Relaxed surfaces of RbAg2Au3 (P6/mmm)

Miller indices refer to the conventional cell with roughly a = 5.8 Å, c = 4.5 Å. A slab's termination, or an adsorbate's site, needn't be the most stable one. Unless it was free, the lattice is the bulk crystal's, which may come from another functional.

A (10-10) slab (6 Ag, 9 Au and 3 Rb atoms), relaxed in r2SCAN with the first 6 atoms held:
18
Lattice="4.5578 0 0 0 5.7723 0 0 0 29.2305" pbc="T T F"
Au 2.279 0 12.949
Rb 0 2.886 12.949
Ag 0 0 14.615
Au 2.279 1.443 15.448
Au 2.279 4.329 15.448
Ag 0 2.886 16.282
Rb 0 0 7.49
Au 2.279 2.886 7.978
Ag 0 2.886 9.613
Au 2.279 1.456 10.477
Au 2.279 4.316 10.477
Ag 0 0 11.132
Rb 0 0 17.959
Au 2.279 2.886 17.976
Ag 0 2.886 19.847
Au 2.279 1.396 20.396
Au 2.279 4.376 20.396
Ag 0 0 21.171

A (10-10) slab (12 Ag, 18 Au and 6 Rb atoms), relaxed in r2SCAN:
36
Lattice="7.3547 0 0 1.7058 7.1542 0 0 0 30.8968" pbc="T T F"
Rb 9.035 7.132 7.694
Au 5.336 7.118 8.105
Ag 2.318 1.868 9.655
Ag 6.703 5.25 9.652
Au 7.118 2.642 10.44
Au 4.819 0.837 10.5
Au 1.898 4.473 10.464
Au 4.21 6.285 10.532
Ag 4.509 3.559 10.965
Ag 9.042 7.138 11.228
Rb 2.261 1.819 12.939
Au 5.885 1.782 12.935
Rb 6.77 5.315 12.927
Au 3.133 5.346 12.953
Ag 9.057 7.153 14.617
Ag 4.528 3.576 14.665
Au 4.81 0.894 15.448
Au 7.085 2.681 15.41
Au 1.985 4.471 15.448
Au 4.241 6.262 15.487
Ag 6.797 5.367 16.231
Ag 2.269 1.79 16.279
Au 8.193 3.597 17.944
Au 3.735 0.007 17.961
Rb 4.556 3.627 17.97
Rb 1.71 7.123 17.958
Ag 2.284 1.804 19.669
Ag 6.816 5.384 19.932
Au 4.801 0.952 20.397
Au 7.116 2.658 20.365
Au 2.073 4.47 20.433
Au 4.208 6.3 20.457
Ag 4.623 3.693 21.245
Ag 9.008 7.075 21.242
Au 5.99 1.825 22.792
Rb 2.291 1.811 23.203

A (11-21) slab (20 Ag, 30 Au and 10 Rb atoms), relaxed in r2SCAN:
60
Lattice="7.3547 0 0 -1.1186 14.6669 0 0 0 28.0919" pbc="T T F"
Rb 4.999 2.198 8.26
Au -0.898 14.485 8.436
Rb 4.762 9.201 8.511
Ag 0.001 4.641 9.145
Ag 2.182 6.929 9.127
Au 1.368 2.102 9.246
Au 4.829 5.645 9.214
Au 1.038 9.402 9.199
Ag -0.511 11.87 9.191
Ag 1.726 14.358 9.234
Au 4.302 13.115 9.253
Au 2.511 4.438 10.345
Au 2.043 11.802 10.371
Ag 2.975 1.946 11.535
Rb -0.03 6.836 11.546
Ag 4.56 11.56 11.54
Au 0.312 3.14 11.634
Ag 5.061 4.215 11.557
Au 3.662 6.742 11.586
Ag 2.414 9.27 11.562
Au -0.207 10.462 11.583
Au 3.173 14.126 11.639
Rb -0.511 14.117 11.692
Au 4.866 9.119 12.814
Au 5.42 1.798 12.865
Rb 2.824 4.198 14.046
Au 6.502 4.198 14.046
Ag 5.065 6.607 14.008
Au 2.544 7.854 14.033
Ag 0.029 9.107 14.005
Rb 2.265 11.531 14.046
Au 5.943 11.531 14.046
Au 3.105 0.542 14.059
Ag 0.584 1.789 14.084
Ag 4.502 13.956 14.087
Au 0.229 6.597 15.227
Au -0.336 13.944 15.278
Rb 5.041 8.946 16.399
Rb 5.679 1.56 16.546
Au 1.987 1.654 16.506
Ag 0.587 4.181 16.535
Au 5.337 5.256 16.458
Au 1.357 8.936 16.453
Au 4.737 12.601 16.509
Ag 2.117 13.793 16.53
Ag 2.674 6.45 16.557
Ag -0.029 11.503 16.552
Au 3.137 3.957 17.747
Au 2.488 11.261 17.721
Au 4.281 6.294 18.846
Au 0.228 9.947 18.839
Au 0.82 2.751 18.878
Ag 5.648 3.755 18.947
Ag 2.805 8.705 18.858
Ag 5.041 11.192 18.901
Au 3.492 13.661 18.893
Ag 3.467 1.466 18.965
Rb -0.232 13.862 19.581
Au 5.428 8.578 19.655
Rb 0.65 6.197 19.832

A (11-20) slab (20 Ag, 30 Au and 10 Rb atoms), relaxed in r2SCAN:
60
Lattice="9.1155 0 0 0 9.9979 0 0 0 30.3307" pbc="T T F"
Au 6.837 2.587 8.168
Au 2.279 7.411 8.168
Rb 0 0 8.795
Rb 4.558 0 8.795
Ag 0.018 3.424 9.506
Ag 4.539 3.424 9.506
Ag 4.576 6.574 9.506
Ag 9.097 6.574 9.506
Au 2.279 4.963 9.656
Au 6.837 5.035 9.656
Au 2.279 2.455 10.795
Au 6.837 7.543 10.795
Au 6.837 2.512 10.927
Au 2.279 7.486 10.927
Au 2.279 0.009 12.222
Ag 0.011 1.598 12.164
Ag 4.547 1.598 12.164
Ag 4.569 8.4 12.164
Ag 9.105 8.4 12.164
Au 6.837 9.988 12.222
Rb 0 4.999 12.377
Rb 4.558 4.999 12.377
Au 2.279 2.441 13.727
Au 6.837 2.425 13.748
Au 2.279 7.572 13.748
Au 6.837 7.557 13.727
Rb 0 0 15.165
Rb 4.558 0 15.165
Ag 0.005 3.314 15.165
Ag 4.553 3.314 15.165
Au 2.279 4.995 15.165
Au 6.837 5.003 15.165
Ag 4.562 6.684 15.165
Ag 9.111 6.684 15.165
Au 2.279 2.441 16.603
Au 6.837 2.425 16.583
Au 2.279 7.572 16.583
Au 6.837 7.557 16.603
Rb 0 4.999 17.954
Rb 4.558 4.999 17.954
Au 2.279 0.009 18.108
Au 6.837 9.988 18.108
Ag 0.011 1.598 18.167
Ag 4.547 1.598 18.167
Ag 4.569 8.4 18.167
Ag 9.105 8.4 18.167
Au 6.837 2.512 19.404
Au 2.279 7.486 19.404
Au 2.279 2.455 19.536
Au 6.837 7.543 19.536
Au 2.279 4.963 20.674
Au 6.837 5.035 20.674
Ag 0.018 3.424 20.825
Ag 4.539 3.424 20.825
Ag 4.576 6.574 20.825
Ag 9.097 6.574 20.825
Rb 0 0 21.535
Rb 4.558 0 21.535
Au 6.837 2.587 22.163
Au 2.279 7.411 22.163

A (20-21) slab (20 Ag, 30 Au and 10 Rb atoms), relaxed in r2SCAN with the first 18 atoms held:
60
Lattice="10.7894 0 0 -3.0881 11.1238 0 0 0 26.8578" pbc="T T F"
Ag 2.307 3.636 11.603
Ag 0.763 9.198 11.603
Rb 7.701 2.138 12.333
Rb 6.157 7.7 12.333
Ag 2.307 0.64 13.064
Ag 0.763 6.202 13.064
Au 4.232 2.672 13.429
Au 3.46 5.453 13.429
Au 8.855 5.453 13.429
Au 2.688 8.234 13.429
Au 1.916 11.015 13.429
Au 7.311 11.015 13.429
Ag 6.157 4.705 13.794
Ag 4.613 10.267 13.794
Rb 0.763 3.207 14.525
Rb -0.782 8.769 14.525
Ag 6.157 1.709 15.255
Ag 4.613 7.271 15.255
Rb 0.119 0.028 7.633
Ag 2.289 9.654 8.739
Ag 3.832 4.02 8.751
Au 1.24 3.206 9.083
Au -0.363 9.01 9.076
Au 7.319 0.587 9.16
Au 6.518 3.219 9.198
Au 5.653 6.164 9.207
Au 4.994 8.814 9.167
Ag 9.225 2.636 9.404
Ag 7.701 8.056 9.406
Rb 2.001 6.547 9.587
Rb 3.875 1.067 9.991
Ag 7.798 5.17 10.707
Ag 6.191 10.695 10.842
Au 0.364 1.599 11.241
Au -1.947 9.94 11.232
Au -0.378 4.373 11.262
Au 5.011 4.399 11.275
Au -1.154 7.186 11.258
Au 3.47 9.929 11.27
Au 3.449 0.977 15.588
Au 8.867 0.967 15.625
Au 8.073 3.721 15.6
Au 1.909 6.508 15.583
Au 7.297 6.534 15.595
Au 6.555 9.308 15.616
Ag 0.729 0.212 16.016
Ag -0.878 5.737 16.151
Rb 3.045 9.84 16.867
Rb 4.919 4.36 17.271
Ag -0.781 2.851 17.452
Ag 8.484 8.271 17.453
Au 1.926 2.093 17.691
Au 1.267 4.743 17.651
Au 0.401 7.688 17.66
Au -0.399 10.32 17.698
Au 7.283 1.897 17.782
Au 5.68 7.701 17.775
Ag 4.63 1.253 18.119
Ag 3.088 6.887 18.107
Rb 6.801 10.878 19.225

A (30-31) slab (28 Ag, 42 Au and 14 Rb atoms), relaxed in r2SCAN:
84
Lattice="11.5445 0 0 2.8861 14.5584 0 0 0 26.855" pbc="T T F"
Au 2.887 2.112 8.065
Rb 5.739 4.346 8.241
Rb 11.575 4.313 8.238
Ag 2.895 9.148 8.788
Ag 8.658 9.121 8.788
Ag 5.775 13.953 8.753
Au 4.398 11.545 8.901
Au 7.147 11.537 8.907
Au 10.178 11.511 8.902
Au 12.92 11.519 8.891
Ag 11.547 13.932 8.88
Au 2.889 6.526 9.513
Au 8.668 6.493 9.535
Rb 11.547 8.488 10.047
Rb 5.776 8.516 10.067
Ag 2.86 13.53 10.102
Ag 8.684 13.53 10.091
Au 1.439 1.312 10.331
Au 4.337 1.313 10.327
Au 7.256 1.347 10.264
Au 10.061 1.343 10.271
Ag 8.659 3.737 10.307
Ag 2.883 3.777 10.254
Au 8.658 10.74 11.134
Au 2.887 10.752 11.139
Ag 5.784 3.198 11.742
Ag 11.538 3.196 11.748
Au 1.449 5.568 11.845
Au 4.328 5.571 11.838
Au 7.226 5.565 11.874
Au 10.088 5.564 11.889
Ag 2.884 8.002 11.89
Ag 8.659 8.001 11.888
Rb 5.772 12.877 11.861
Rb 11.541 12.861 11.886
Au 5.748 0.437 12.628
Au 11.571 0.434 12.631
Ag 5.767 7.43 13.337
Ag 11.558 7.433 13.339
Rb 2.886 2.564 13.427
Rb 8.658 2.564 13.427
Au 4.329 9.843 13.427
Au 7.21 9.842 13.421
Au 10.101 9.843 13.427
Au 12.993 9.845 13.434
Ag 2.891 12.257 13.518
Ag 8.645 12.253 13.516
Au 5.746 4.695 14.224
Au 11.569 4.691 14.227
Rb 2.887 6.81 14.994
Rb 8.661 6.826 14.969
Ag 5.774 11.685 14.965
Ag 11.544 11.686 14.967
Au 4.33 14.116 15.017
Au 7.209 14.119 15.01
Au 10.115 14.122 14.966
Au 12.977 14.122 14.981
Ag 5.779 1.932 15.107
Ag 11.533 1.93 15.113
Au 5.771 8.935 15.716
Au 11.545 8.946 15.721
Ag 8.658 1.392 16.548
Au 1.435 3.815 16.528
Au 4.334 3.816 16.524
Ag 2.889 1.352 16.601
Au 7.256 3.785 16.584
Au 10.061 3.781 16.591
Ag 5.798 6.157 16.753
Ag 11.519 6.157 16.764
Rb 2.882 11.171 16.788
Rb 8.656 11.199 16.808
Au 5.769 13.161 17.342
Au 11.535 13.194 17.32
Au 13.056 8.15 17.948
Ag 8.656 5.755 17.975
Au 4.26 8.142 17.954
Au 7.283 8.168 17.964
Au 10.025 8.176 17.953
Ag 2.884 5.734 18.102
Ag 5.763 10.539 18.067
Ag 11.545 10.566 18.067
Rb 5.742 0.816 18.617
Rb 11.578 0.783 18.614
Au 2.885 3.016 18.79

A (21-31) slab (24 Ag, 36 Au and 12 Rb atoms), relaxed in r2SCAN with the first 30 atoms held:
72
Lattice="7.3547 0 0 -0.5872 20.4902 0 0 0 26.3723" pbc="T T F"
Au 0.28 1.122 11.441
Au 1.972 6.245 11.441
Rb 5.649 6.245 11.441
Au 3.663 11.367 11.441
Rb 1.678 16.49 11.441
Au 5.355 16.49 11.441
Ag 0.559 3.871 12.023
Ag 3.943 14.116 12.023
Au 5.369 2.683 12.313
Au 1.398 12.928 12.313
Ag 2.824 1.496 12.604
Ag 6.208 11.741 12.604
Au 3.104 4.245 13.186
Rb 1.119 9.367 13.186
Au 4.796 9.367 13.186
Au 6.488 14.49 13.186
Au 0.825 19.612 13.186
Rb 4.502 19.612 13.186
Ag 3.384 6.993 13.768
Ag 6.768 17.238 13.768
Au 0.839 5.806 14.059
Au 4.223 16.051 14.059
Ag 5.649 4.619 14.35
Ag 1.678 14.864 14.35
Rb 0.559 2.244 14.932
Au 4.237 2.244 14.932
Au 5.929 7.367 14.932
Au 0.266 12.49 14.932
Rb 3.943 12.49 14.932
Au 1.958 17.612 14.932
Rb 6.575 20.428 7.447
Au 3.018 20.306 8.032
Au 5.264 5.195 8.381
Ag 1.617 17.928 8.556
Ag 5.547 7.921 8.681
Au 3.059 6.663 8.898
Au 6.436 17.025 8.855
Ag 0.511 5.525 9.105
Rb 6.363 13.381 9.103
Ag 3.808 15.761 9.078
Rb 2.795 3.031 9.17
Au 6.486 3.148 9.703
Au 2.631 13.404 9.73
Au 0.781 8.244 9.753
Au 4.14 18.429 9.788
Ag 5.122 0.717 10.255
Ag 1.19 10.947 10.269
Au 6.001 9.837 10.597
Au 1.94 20.034 10.606
Ag 3.386 8.727 10.712
Ag 6.723 18.942 10.806
Ag 6.216 10.045 15.594
Ag 2.272 20.251 15.624
Au 3.652 8.919 15.773
Au -0.341 19.177 15.751
Ag 1.08 7.723 16.112
Ag 4.466 18.068 16.075
Au 5.531 0.272 16.582
Au 1.408 10.524 16.639
Au 3.139 15.606 16.616
Au 6.885 5.361 16.696
Rb 3.07 5.131 17.242
Ag 5.784 2.96 17.293
Ag 1.717 13.256 17.255
Au 3.256 1.643 17.533
Au 6.507 12.083 17.484
Rb -0.438 15.976 17.453
Ag 0.734 0.653 17.693
Ag 3.997 10.894 17.803
Au 4.348 13.619 17.96
Au 2.549 8.567 18.335
Rb 6.303 8.386 18.869
